Relaxed crystal structures

Mn2Pd4AlSn (R-3m), relaxed in r2SCAN:
{"group": "R-3m", "cell": {"a": 4.424, "c": 21.864}, "sites": [["Mn", "6c", 0, 0, 0.2507], ["Pd", "6c", 0, 0, 0.1184], ["Pd", "6c", 0, 0, 0.3711], ["Al", "3a", 0, 0, 0], ["Sn", "3b", 0, 0, 0.5]]}

Mn2Pd4AlSn (P4/mmm), relaxed in r2SCAN:
{"group": "P4/mmm", "cell": {"a": 4.364, "c": 6.491}, "sites": [["Al", "1a", 0, 0, 0], ["Mn", "1c", 0.5, 0.5, 0], ["Mn", "1b", 0, 0, 0.5], ["Sn", "1d", 0.5, 0.5, 0.5], ["Pd", "4i", 0, 0.5, 0.2333]]}

Mn2Pd3CuIn2 (R3m), relaxed in r2SCAN:
{"group": "R3m", "cell": {"a": 4.481, "c": 21.961}, "sites": [["Mn", "3a", 0, 0, 0], ["Mn", "3a", 0, 0, 0.4974], ["Pd", "3a", 0, 0, 0.1245], ["Pd", "3a", 0, 0, 0.6228], ["Pd", "3a", 0, 0, 0.8735], ["Cu", "3a", 0, 0, 0.3747], ["In", "3a", 0, 0, 0.2506], ["In", "3a", 0, 0, 0.7471]]}
